Relaxed structures from a DFT study of Ta(N(CH3)2)4(NH2) adsorbed on N-terminated ε-TaN(10-11)

They can include metastable forms and reference structures, such as a clean host or a free molecule. Learned potentials proposed many of the starting structures, and made any amorphous part.

A slab (C8H26N89Ta85), relaxed in rev-vdW-DF2 with the first 98 atoms held:
208
Lattice="14.9646 0 0 -5.2147 13.088 0 0 0 27.5" pbc="T T F"
N 11.251 1.442 6
N 1.955 3.312 6
N 7.623 5.182 6
N -1.673 7.051 6
N 3.996 8.921 6
N 9.664 10.791 6
N 0.368 12.661 6
Ta 7.607 0.112 6.553
Ta 13.276 1.981 6.553
Ta 3.98 3.851 6.553
Ta 9.648 5.721 6.553
Ta 0.352 7.59 6.553
Ta 6.02 9.46 6.553
Ta -3.276 11.33 6.553
N 3.023 0.073 6.961
Ta 1.599 1.541 6.961
N 8.692 1.943 6.961
Ta 7.267 3.411 6.961
N -0.604 3.812 6.961
Ta -2.029 5.281 6.961
N 5.064 5.682 6.961
Ta 3.64 7.15 6.961
N 10.732 7.552 6.961
Ta 9.308 9.02 6.961
N 1.436 9.422 6.961
Ta 0.012 10.89 6.961
N 7.105 11.291 6.961
Ta 5.68 12.76 6.961
Ta 4.886 1.101 7.369
Ta 10.555 2.971 7.369
Ta 1.259 4.841 7.369
Ta 6.927 6.711 7.369
Ta -2.369 8.58 7.369
Ta 3.3 10.45 7.369
Ta 8.968 12.32 7.369
N -0.182 1.239 7.922
N 5.487 3.109 7.922
N 11.155 4.979 7.922
N 1.859 6.848 7.922
N 7.527 8.718 7.922
N -1.769 10.588 7.922
N 3.9 12.457 7.922
N 6.716 0.673 8.447
N 12.385 2.542 8.447
N 3.089 4.412 8.447
N 8.757 6.282 8.447
N -0.539 8.151 8.447
N 5.129 10.021 8.447
N -4.167 11.891 8.447
Ta 8.741 1.212 9
Ta -0.555 3.081 9
Ta 5.113 4.951 9
Ta 10.782 6.821 9
Ta 1.486 8.69 9
Ta 7.154 10.56 9
Ta -2.142 12.43 9
Ta 12.029 0.772 9.408
N 4.157 1.173 9.408
Ta 2.733 2.641 9.408
N 9.826 3.043 9.408
Ta 8.401 4.511 9.408
N 0.529 4.912 9.408
Ta -0.895 6.381 9.408
N 6.198 6.782 9.408
Ta 4.773 8.251 9.408
N -3.098 8.652 9.408
Ta 10.442 10.12 9.408
N 2.57 10.521 9.408
Ta 1.146 11.99 9.408
N 8.239 12.391 9.408
Ta 0.352 0.332 9.816
Ta 6.02 2.201 9.816
Ta 11.689 4.071 9.816
Ta 2.393 5.941 9.816
Ta 8.061 7.811 9.816
Ta -1.235 9.68 9.816
Ta 4.433 11.55 9.816
N 10.248 0.469 10.369
N 0.952 2.339 10.369
N 6.62 4.209 10.369
N 12.289 6.078 10.369
N 2.993 7.948 10.369
N 8.661 9.818 10.369
N -0.635 11.688 10.369
N 7.85 1.772 10.894
N -1.446 3.642 10.894
N 4.223 5.512 10.894
N 9.891 7.382 10.894
N 0.595 9.251 10.894
N 6.263 11.121 10.894
N -3.033 12.991 10.894
Ta 4.206 0.442 11.447
Ta 9.875 2.312 11.447
Ta 0.579 4.181 11.447
Ta 6.247 6.051 11.447
Ta -3.049 7.921 11.447
Ta 2.619 9.79 11.447
Ta 8.288 11.66 11.447
N 14.589 0.394 11.847
Ta 0.252 7.475 11.847
Ta -3.369 11.213 11.844
Ta 2.295 13.079 11.848
Ta 13.175 1.865 11.854
N 5.299 2.26 11.857
Ta 3.887 3.735 11.854
N 10.966 4.134 11.86
Ta 9.553 5.608 11.852
N 1.672 6.011 11.858
N 7.317 7.88 11.857
Ta 5.911 9.355 11.874
N -1.96 9.74 11.857
N 3.713 11.611 11.858
Ta 1.489 1.433 12.263
Ta 7.159 3.296 12.263
Ta 12.823 5.169 12.265
Ta 3.536 7.05 12.277
Ta 9.187 8.906 12.274
Ta -0.105 10.78 12.26
Ta 5.562 12.652 12.271
N 11.389 1.578 12.798
N 2.094 3.446 12.792
N 7.768 5.316 12.794
N -1.532 7.183 12.794
N 4.128 9.046 12.823
N 9.812 10.922 12.783
N 0.51 12.793 12.79
N 3.305 0.963 13.332
N 8.974 2.825 13.322
N -0.326 4.7 13.331
N 11.012 8.447 13.338
N 1.706 10.316 13.313
N 7.39 12.172 13.35
N 5.355 6.568 13.435
Ta 5.381 1.599 13.937
Ta 11.057 3.467 13.933
Ta 1.736 5.342 13.924
Ta 7.441 7.17 13.907
Ta -1.883 9.078 13.933
Ta 3.767 10.93 13.924
Ta 9.47 12.823 13.91
Ta 1.293 8.529 14.242
Ta 8.558 1.037 14.27
N 0.769 1.56 14.319
Ta -0.729 2.906 14.27
N 6.451 3.401 14.324
Ta 4.928 4.729 14.256
N 12.103 5.285 14.323
Ta 10.623 6.649 14.277
N 2.768 7.146 14.283
N 8.485 9.02 14.328
Ta 7.041 10.442 14.338
N -0.824 10.895 14.322
Ta -2.313 12.255 14.264
N 4.834 12.772 14.313
Ta 11.97 0.74 14.607
Ta 2.661 2.608 14.59
Ta 8.352 4.453 14.594
Ta -0.971 6.349 14.595
Ta 10.352 10.101 14.599
Ta 1.067 11.953 14.589
Ta 4.594 8.151 14.718
N -4.066 11.941 15.145
N 6.812 0.685 15.165
N 12.492 2.568 15.163
N 3.165 4.438 15.153
N 8.882 6.279 15.169
N -0.45 8.176 15.158
N 5.144 10.142 15.297
N 6.484 7.766 15.985
H 7.444 8.142 16.063
H 7.814 12.75 16.411
H 6.513 6.87 16.476
N 7.331 10.678 16.648
H 6.016 12.351 16.62
H 9.445 10.971 16.714
H 1.867 7.711 16.838
H 3.942 12.097 16.751
N 3.982 7.949 16.914
H 2.427 9.415 16.905
C 7.043 12.091 16.938
H 8.884 9.27 17.022
H 3.266 5.965 17.173
H 5.02 6.079 17.203
Ta 5.511 9.493 17.215
C 8.654 10.337 17.179
C 2.619 8.399 17.271
C 4.102 6.598 17.508
C 3.686 11.903 17.8
H 2.585 11.792 17.853
H 7.122 12.335 18.014
H 8.73 10.533 18.262
N 4.358 10.709 18.304
H 6.703 6.681 18.417
H 2.477 8.374 18.368
H 3.956 12.787 18.409
H 4.091 6.663 18.613
N 6.508 8.756 18.856
H 8.2 7.464 18.989
C 7.096 7.445 19.096
H 2.799 10.367 19.691
C 3.902 10.437 19.666
H 6.632 10.684 19.748
C 6.951 9.649 19.928
H 4.318 9.495 20.042
H 8.053 9.638 20.034
H 6.877 7.105 20.127
H 4.193 11.258 20.348
H 6.537 9.325 20.903

A slab (C8H26N89Ta85), relaxed in rev-vdW-DF2 with the first 98 atoms held:
208
Lattice="14.9646 0 0 -5.2147 13.088 0 0 0 27.5" pbc="T T F"
N 11.251 1.442 6
N 1.955 3.312 6
N 7.623 5.182 6
N -1.673 7.051 6
N 3.996 8.921 6
N 9.664 10.791 6
N 0.368 12.661 6
Ta 7.607 0.112 6.553
Ta 13.276 1.981 6.553
Ta 3.98 3.851 6.553
Ta 9.648 5.721 6.553
Ta 0.352 7.59 6.553
Ta 6.02 9.46 6.553
Ta -3.276 11.33 6.553
N 3.023 0.073 6.961
Ta 1.599 1.541 6.961
N 8.692 1.943 6.961
Ta 7.267 3.411 6.961
N -0.604 3.812 6.961
Ta -2.029 5.281 6.961
N 5.064 5.682 6.961
Ta 3.64 7.15 6.961
N 10.732 7.552 6.961
Ta 9.308 9.02 6.961
N 1.436 9.422 6.961
Ta 0.012 10.89 6.961
N 7.105 11.291 6.961
Ta 5.68 12.76 6.961
Ta 4.886 1.101 7.369
Ta 10.555 2.971 7.369
Ta 1.259 4.841 7.369
Ta 6.927 6.711 7.369
Ta -2.369 8.58 7.369
Ta 3.3 10.45 7.369
Ta 8.968 12.32 7.369
N -0.182 1.239 7.922
N 5.487 3.109 7.922
N 11.155 4.979 7.922
N 1.859 6.848 7.922
N 7.527 8.718 7.922
N -1.769 10.588 7.922
N 3.9 12.457 7.922
N 6.716 0.673 8.447
N 12.385 2.542 8.447
N 3.089 4.412 8.447
N 8.757 6.282 8.447
N -0.539 8.151 8.447
N 5.129 10.021 8.447
N -4.167 11.891 8.447
Ta 8.741 1.212 9
Ta -0.555 3.081 9
Ta 5.113 4.951 9
Ta 10.782 6.821 9
Ta 1.486 8.69 9
Ta 7.154 10.56 9
Ta -2.142 12.43 9
Ta 12.029 0.772 9.408
N 4.157 1.173 9.408
Ta 2.733 2.641 9.408
N 9.826 3.043 9.408
Ta 8.401 4.511 9.408
N 0.529 4.912 9.408
Ta -0.895 6.381 9.408
N 6.198 6.782 9.408
Ta 4.773 8.251 9.408
N -3.098 8.652 9.408
Ta 10.442 10.12 9.408
N 2.57 10.521 9.408
Ta 1.146 11.99 9.408
N 8.239 12.391 9.408
Ta 0.352 0.332 9.816
Ta 6.02 2.201 9.816
Ta 11.689 4.071 9.816
Ta 2.393 5.941 9.816
Ta 8.061 7.811 9.816
Ta -1.235 9.68 9.816
Ta 4.433 11.55 9.816
N 10.248 0.469 10.369
N 0.952 2.339 10.369
N 6.62 4.209 10.369
N 12.289 6.078 10.369
N 2.993 7.948 10.369
N 8.661 9.818 10.369
N -0.635 11.688 10.369
N 7.85 1.772 10.894
N -1.446 3.642 10.894
N 4.223 5.512 10.894
N 9.891 7.382 10.894
N 0.595 9.251 10.894
N 6.263 11.121 10.894
N -3.033 12.991 10.894
Ta 4.206 0.442 11.447
Ta 9.875 2.312 11.447
Ta 0.579 4.181 11.447
Ta 6.247 6.051 11.447
Ta -3.049 7.921 11.447
Ta 2.619 9.79 11.447
Ta 8.288 11.66 11.447
N 14.578 0.406 11.839
Ta 5.918 9.348 11.837
N -1.96 9.744 11.849
Ta 2.29 13.085 11.843
Ta 13.164 1.867 11.855
N 5.289 2.264 11.858
Ta 3.878 3.734 11.853
N 10.964 4.139 11.851
Ta 9.546 5.606 11.851
N 1.67 6.001 11.859
Ta 0.259 7.473 11.851
N 7.333 7.88 11.855
Ta -3.38 11.218 11.86
N 3.716 11.625 11.856
Ta 1.485 1.425 12.259
Ta 7.15 3.297 12.267
Ta 12.825 5.175 12.262
Ta 3.528 7.038 12.267
Ta 9.202 8.919 12.269
Ta -0.094 10.775 12.257
Ta 5.586 12.667 12.287
N 11.38 1.575 12.816
N 2.093 3.447 12.796
N 7.759 5.31 12.793
N -1.527 7.185 12.789
N 4.14 9.051 12.789
N 9.8 10.934 12.811
N 0.505 12.789 12.786
N 3.306 0.951 13.345
N 8.968 2.832 13.329
N -0.326 4.699 13.332
N 5.344 6.563 13.335
N 11.021 8.436 13.339
N 1.725 10.307 13.332
N 7.388 12.18 13.435
Ta 5.361 1.594 13.935
Ta 11.055 3.482 13.913
Ta 1.753 5.343 13.936
Ta 7.412 7.211 13.924
Ta -1.855 9.078 13.917
Ta 3.805 10.95 13.926
Ta 9.451 12.805 13.916
Ta -0.732 2.894 14.244
Ta -2.317 12.23 14.245
Ta 8.523 1.041 14.252
N 0.763 1.538 14.273
N 6.427 3.417 14.323
Ta 4.927 4.765 14.269
N 12.101 5.307 14.312
Ta 10.59 6.638 14.263
N 2.806 7.162 14.325
Ta 1.313 8.514 14.27
N 8.492 8.994 14.312
N -0.816 10.89 14.31
N 4.799 12.789 14.266
Ta 7.052 10.383 14.399
Ta 2.634 2.596 14.622
Ta 8.326 4.474 14.593
Ta -0.963 6.351 14.591
Ta 4.702 8.227 14.595
Ta 10.407 10.01 14.65
Ta 1.058 11.954 14.586
Ta 11.881 0.736 14.787
N 12.493 2.619 15.119
N 6.785 0.69 15.165
N 3.176 4.428 15.153
N 8.838 6.298 15.157
N -0.441 8.176 15.159
N 5.168 10.034 15.172
N -4.057 11.964 15.255
N 7.406 11.088 16.462
H 2.569 0.303 16.64
N 11.18 0.647 16.73
H 1.972 2.043 16.658
H 6.708 11.801 16.719
H 4.591 12.096 16.652
N 10.199 9.933 16.833
Ta 9.387 11.975 16.776
H 8.471 8.675 16.866
H 9.077 0.586 17.076
H 7.21 10.292 17.085
C 1.962 1.024 17.2
H -2.826 10.772 17.191
C 4.767 13.034 17.193
N 0.626 0.584 17.434
H 12.324 2.301 17.408
C 9.38 8.868 17.448
H -2.926 9.009 17.392
H 9.95 7.923 17.456
C -3.467 9.958 17.555
C 11.457 1.707 17.702
H -0.171 2.535 17.665
H 10.586 2.393 17.77
H 2.495 1.265 18.142
C -0.052 1.595 18.243
H 4.843 12.806 18.274
H 9.117 9.133 18.487
H 13.923 1.248 18.55
H -3.638 10.088 18.638
H 11.62 1.28 18.711
H 6.655 11.5 18.697
N 8.762 11.847 18.751
H 0.537 1.84 19.149
C 7.505 11.474 19.384
H -4.226 12.245 19.43
H 7.55 10.461 19.837
C 9.748 11.984 19.823
H 7.274 12.173 20.213
H 9.839 11.042 20.4
H 9.445 12.768 20.545

A slab (C8H26N89Ta85), relaxed in rev-vdW-DF2 with the first 98 atoms held:
208
Lattice="14.9646 0 0 -5.2147 13.088 0 0 0 27.5" pbc="T T F"
N 11.251 1.442 6
N 1.955 3.312 6
N 7.623 5.182 6
N -1.673 7.051 6
N 3.996 8.921 6
N 9.664 10.791 6
N 0.368 12.661 6
Ta 7.607 0.112 6.553
Ta 13.276 1.981 6.553
Ta 3.98 3.851 6.553
Ta 9.648 5.721 6.553
Ta 0.352 7.59 6.553
Ta 6.02 9.46 6.553
Ta -3.276 11.33 6.553
N 3.023 0.073 6.961
Ta 1.599 1.541 6.961
N 8.692 1.943 6.961
Ta 7.267 3.411 6.961
N -0.604 3.812 6.961
Ta -2.029 5.281 6.961
N 5.064 5.682 6.961
Ta 3.64 7.15 6.961
N 10.732 7.552 6.961
Ta 9.308 9.02 6.961
N 1.436 9.422 6.961
Ta 0.012 10.89 6.961
N 7.105 11.291 6.961
Ta 5.68 12.76 6.961
Ta 4.886 1.101 7.369
Ta 10.555 2.971 7.369
Ta 1.259 4.841 7.369
Ta 6.927 6.711 7.369
Ta -2.369 8.58 7.369
Ta 3.3 10.45 7.369
Ta 8.968 12.32 7.369
N -0.182 1.239 7.922
N 5.487 3.109 7.922
N 11.155 4.979 7.922
N 1.859 6.848 7.922
N 7.527 8.718 7.922
N -1.769 10.588 7.922
N 3.9 12.457 7.922
N 6.716 0.673 8.447
N 12.385 2.542 8.447
N 3.089 4.412 8.447
N 8.757 6.282 8.447
N -0.539 8.151 8.447
N 5.129 10.021 8.447
N -4.167 11.891 8.447
Ta 8.741 1.212 9
Ta -0.555 3.081 9
Ta 5.113 4.951 9
Ta 10.782 6.821 9
Ta 1.486 8.69 9
Ta 7.154 10.56 9
Ta -2.142 12.43 9
Ta 12.029 0.772 9.408
N 4.157 1.173 9.408
Ta 2.733 2.641 9.408
N 9.826 3.043 9.408
Ta 8.401 4.511 9.408
N 0.529 4.912 9.408
Ta -0.895 6.381 9.408
N 6.198 6.782 9.408
Ta 4.773 8.251 9.408
N -3.098 8.652 9.408
Ta 10.442 10.12 9.408
N 2.57 10.521 9.408
Ta 1.146 11.99 9.408
N 8.239 12.391 9.408
Ta 0.352 0.332 9.816
Ta 6.02 2.201 9.816
Ta 11.689 4.071 9.816
Ta 2.393 5.941 9.816
Ta 8.061 7.811 9.816
Ta -1.235 9.68 9.816
Ta 4.433 11.55 9.816
N 10.248 0.469 10.369
N 0.952 2.339 10.369
N 6.62 4.209 10.369
N 12.289 6.078 10.369
N 2.993 7.948 10.369
N 8.661 9.818 10.369
N -0.635 11.688 10.369
N 7.85 1.772 10.894
N -1.446 3.642 10.894
N 4.223 5.512 10.894
N 9.891 7.382 10.894
N 0.595 9.251 10.894
N 6.263 11.121 10.894
N -3.033 12.991 10.894
Ta 4.206 0.442 11.447
Ta 9.875 2.312 11.447
Ta 0.579 4.181 11.447
Ta 6.247 6.051 11.447
Ta -3.049 7.921 11.447
Ta 2.619 9.79 11.447
Ta 8.288 11.66 11.447
Ta 13.179 1.861 11.848
N 5.293 2.263 11.848
Ta 5.921 9.344 11.848
Ta 2.299 13.083 11.845
N 14.595 0.391 11.862
Ta 3.878 3.734 11.854
N 10.967 4.131 11.856
Ta 9.554 5.604 11.854
N 1.67 6.005 11.859
Ta 0.256 7.477 11.851
N 7.34 7.878 11.857
N -1.979 9.75 11.856
Ta -3.381 11.225 11.876
N 3.709 11.61 11.857
Ta 1.481 1.435 12.271
Ta 7.157 3.301 12.264
Ta 12.827 5.166 12.263
Ta 3.526 7.039 12.265
Ta 9.201 8.919 12.278
Ta -0.108 10.776 12.273
Ta 5.564 12.65 12.26
N 11.392 1.576 12.79
N 2.09 3.451 12.793
N 7.762 5.314 12.793
N -1.528 7.184 12.794
N 4.136 9.053 12.793
N 9.8 10.916 12.828
N 0.517 12.792 12.783
N 3.313 0.963 13.348
N 8.974 2.832 13.332
N -0.323 4.695 13.32
N 5.341 6.569 13.332
N 1.716 10.316 13.335
N 7.375 12.186 13.313
N 11.015 8.437 13.435
Ta 5.389 1.606 13.912
Ta 11.05 3.468 13.936
Ta 1.759 5.337 13.931
Ta 7.401 7.208 13.924
Ta -1.855 9.038 13.908
Ta 3.785 10.948 13.932
Ta 9.425 12.807 13.928
Ta 6.959 10.401 14.242
Ta 8.57 1.039 14.267
N 0.748 1.551 14.309
Ta -0.737 2.908 14.272
N 6.439 3.428 14.321
Ta 4.94 4.774 14.269
N 12.118 5.271 14.324
Ta 10.595 6.597 14.255
N 2.806 7.157 14.323
Ta 1.325 8.519 14.277
N 8.429 9.01 14.297
N -0.808 10.89 14.335
Ta -2.234 12.318 14.335
N 4.843 12.766 14.323
Ta 11.95 0.736 14.586
Ta 2.672 2.613 14.607
Ta 8.329 4.476 14.59
Ta -0.94 6.321 14.595
Ta 4.696 8.221 14.596
Ta 1.065 11.97 14.596
Ta 10.235 10.023 14.707
N 6.816 0.717 15.15
N 12.48 2.556 15.166
N 3.195 4.442 15.161
N 8.833 6.307 15.155
N -0.411 8.143 15.173
N 5.217 10.047 15.159
N -4.12 11.976 15.286
N -2.844 9.601 15.86
H -1.991 10.138 16.07
H 3.628 1.663 16.367
H 1.809 1.22 16.535
H -2.798 8.769 16.454
N -2.016 12.689 16.653
H 13.999 0.386 16.822
C 2.835 1.007 16.885
H 7.474 9.677 16.895
H 8.002 11.385 16.875
H -0.236 11.537 16.893
H 5.205 0.225 17
H 9.032 7.901 17.027
N 9.588 9.956 16.965
Ta -3.876 11.494 17.223
C 8.216 10.395 17.297
C -0.691 12.483 17.254
H 10.731 8.201 17.465
C 9.711 8.597 17.544
H -0.968 9.816 17.748
C 14.312 0.655 17.844
H -0.323 1.712 17.821
H 2.891 1.297 17.951
N -4.789 12.874 18.313
H 8.072 10.429 18.395
H -0.75 12.406 18.356
H 13.437 0.59 18.518
H 9.442 8.615 18.616
N -2.799 10.482 18.619
C -1.566 9.716 18.661
H -1.777 8.636 18.8
H -0.93 10.03 19.512
C 0.856 0.207 19.646
H 1.069 1.291 19.642
C -3.561 10.221 19.844
H 10.394 10.656 19.801
H 11.288 9.133 20.003
H -3.448 12.772 19.961
H 0.062 0.03 20.396
H -3.048 10.635 20.733

A slab (C8H26N89Ta85), relaxed in rev-vdW-DF2 with the first 98 atoms held:
208
Lattice="14.9646 0 0 -5.2147 13.088 0 0 0 27.5" pbc="T T F"
N 11.251 1.442 6
N 1.955 3.312 6
N 7.623 5.182 6
N -1.673 7.051 6
N 3.996 8.921 6
N 9.664 10.791 6
N 0.368 12.661 6
Ta 7.607 0.112 6.553
Ta 13.276 1.981 6.553
Ta 3.98 3.851 6.553
Ta 9.648 5.721 6.553
Ta 0.352 7.59 6.553
Ta 6.02 9.46 6.553
Ta -3.276 11.33 6.553
N 3.023 0.073 6.961
Ta 1.599 1.541 6.961
N 8.692 1.943 6.961
Ta 7.267 3.411 6.961
N -0.604 3.812 6.961
Ta -2.029 5.281 6.961
N 5.064 5.682 6.961
Ta 3.64 7.15 6.961
N 10.732 7.552 6.961
Ta 9.308 9.02 6.961
N 1.436 9.422 6.961
Ta 0.012 10.89 6.961
N 7.105 11.291 6.961
Ta 5.68 12.76 6.961
Ta 4.886 1.101 7.369
Ta 10.555 2.971 7.369
Ta 1.259 4.841 7.369
Ta 6.927 6.711 7.369
Ta -2.369 8.58 7.369
Ta 3.3 10.45 7.369
Ta 8.968 12.32 7.369
N -0.182 1.239 7.922
N 5.487 3.109 7.922
N 11.155 4.979 7.922
N 1.859 6.848 7.922
N 7.527 8.718 7.922
N -1.769 10.588 7.922
N 3.9 12.457 7.922
N 6.716 0.673 8.447
N 12.385 2.542 8.447
N 3.089 4.412 8.447
N 8.757 6.282 8.447
N -0.539 8.151 8.447
N 5.129 10.021 8.447
N -4.167 11.891 8.447
Ta 8.741 1.212 9
Ta -0.555 3.081 9
Ta 5.113 4.951 9
Ta 10.782 6.821 9
Ta 1.486 8.69 9
Ta 7.154 10.56 9
Ta -2.142 12.43 9
Ta 12.029 0.772 9.408
N 4.157 1.173 9.408
Ta 2.733 2.641 9.408
N 9.826 3.043 9.408
Ta 8.401 4.511 9.408
N 0.529 4.912 9.408
Ta -0.895 6.381 9.408
N 6.198 6.782 9.408
Ta 4.773 8.251 9.408
N -3.098 8.652 9.408
Ta 10.442 10.12 9.408
N 2.57 10.521 9.408
Ta 1.146 11.99 9.408
N 8.239 12.391 9.408
Ta 0.352 0.332 9.816
Ta 6.02 2.201 9.816
Ta 11.689 4.071 9.816
Ta 2.393 5.941 9.816
Ta 8.061 7.811 9.816
Ta -1.235 9.68 9.816
Ta 4.433 11.55 9.816
N 10.248 0.469 10.369
N 0.952 2.339 10.369
N 6.62 4.209 10.369
N 12.289 6.078 10.369
N 2.993 7.948 10.369
N 8.661 9.818 10.369
N -0.635 11.688 10.369
N 7.85 1.772 10.894
N -1.446 3.642 10.894
N 4.223 5.512 10.894
N 9.891 7.382 10.894
N 0.595 9.251 10.894
N 6.263 11.121 10.894
N -3.033 12.991 10.894
Ta 4.206 0.442 11.447
Ta 9.875 2.312 11.447
Ta 0.579 4.181 11.447
Ta 6.247 6.051 11.447
Ta -3.049 7.921 11.447
Ta 2.619 9.79 11.447
Ta 8.288 11.66 11.447
Ta 13.176 1.866 11.848
N 5.285 2.272 11.844
Ta 3.867 3.735 11.849
Ta -3.379 11.216 11.835
Ta 7.5 0.003 11.86
N 14.596 0.404 11.854
N 10.962 4.134 11.858
Ta 9.55 5.604 11.852
N 1.671 6.002 11.858
Ta 0.256 7.475 11.852
N 7.336 7.872 11.858
Ta 5.925 9.345 11.852
N -1.962 9.751 11.859
N 3.702 11.619 11.855
Ta 1.497 1.449 12.288
Ta 7.157 3.296 12.252
Ta 12.823 5.166 12.268
Ta 3.529 7.043 12.261
Ta 9.195 8.905 12.265
Ta -0.093 10.79 12.274
Ta 5.567 12.65 12.265
N 11.39 1.573 12.79
N 2.088 3.438 12.818
N 7.767 5.316 12.795
N -1.533 7.178 12.793
N 4.137 9.058 12.793
N 9.806 10.92 12.786
N 0.497 12.798 12.799
N 8.973 2.823 13.337
N -0.32 4.691 13.341
N 5.347 6.582 13.323
N 11.013 8.435 13.334
N 7.388 12.181 13.338
N 3.295 0.934 13.358
N 1.726 10.32 13.367
Ta 5.358 1.576 13.922
Ta 11.036 3.468 13.933
Ta 1.775 5.324 13.919
Ta 7.42 7.212 13.936
Ta -1.882 9.079 13.922
Ta 3.801 10.96 13.929
Ta 9.476 12.824 13.93
N 6.434 3.415 14.243
Ta 4.955 4.776 14.224
Ta 8.529 1.04 14.278
N 0.764 1.564 14.32
Ta -0.747 2.888 14.265
N 12.097 5.29 14.323
Ta 10.598 6.638 14.271
N 2.81 7.156 14.313
Ta 1.305 8.5 14.256
N 8.469 9.029 14.325
Ta 6.975 10.385 14.27
N -0.804 10.869 14.304
N 4.829 12.786 14.322
Ta -2.247 12.27 14.422
Ta 11.94 0.74 14.592
Ta 8.314 4.464 14.607
Ta -0.967 6.339 14.592
Ta 4.702 8.22 14.59
Ta 10.35 10.088 14.593
Ta 2.751 2.529 14.741
Ta 1.062 11.937 14.689
N 3.226 4.441 15.107
N -0.449 8.162 15.148
N 6.757 0.769 15.209
N 12.466 2.562 15.163
N 8.843 6.292 15.156
N 5.219 10.05 15.157
N -4.153 11.897 15.159
H 5.873 3.555 16.554
N -1.92 12.242 16.569
H 1.161 0.609 16.744
H -1.628 11.274 16.73
H 7.591 3.108 16.779
Ta 4.798 0.682 16.924
N 2.804 1.994 16.862
H -0.446 10.086 16.881
N 0.867 11.809 16.86
H -2.797 12.34 17.087
H 1.236 9.76 17.226
H 2.603 13.008 17.235
C 6.586 3.191 17.299
H 2.885 11.246 17.28
C 1.552 1.401 17.394
C 0.431 10.501 17.393
H 0.77 2.18 17.454
H 3.999 3.669 17.494
H 2.251 3.956 17.504
C 2.172 12.049 17.536
C 3.033 3.205 17.708
N 6.171 1.928 17.858
H 6.7 3.958 18.089
H 1.718 1.007 18.412
H 0.252 10.556 18.48
H 2.024 12.043 18.63
H -1.673 11.367 18.744
H 8.048 1.608 18.765
H 2.981 2.932 18.769
N 4.248 0.295 18.912
C 6.978 1.68 19.047
H 6.689 0.748 19.541
C -1.613 12.192 19.455
H 4.675 2.218 19.726
H 6.896 2.509 19.774
H -2.644 12.412 19.807
C 4.253 1.254 20.015
H -1.058 11.825 20.342
H 3.222 1.424 20.39
H 4.83 0.865 20.879
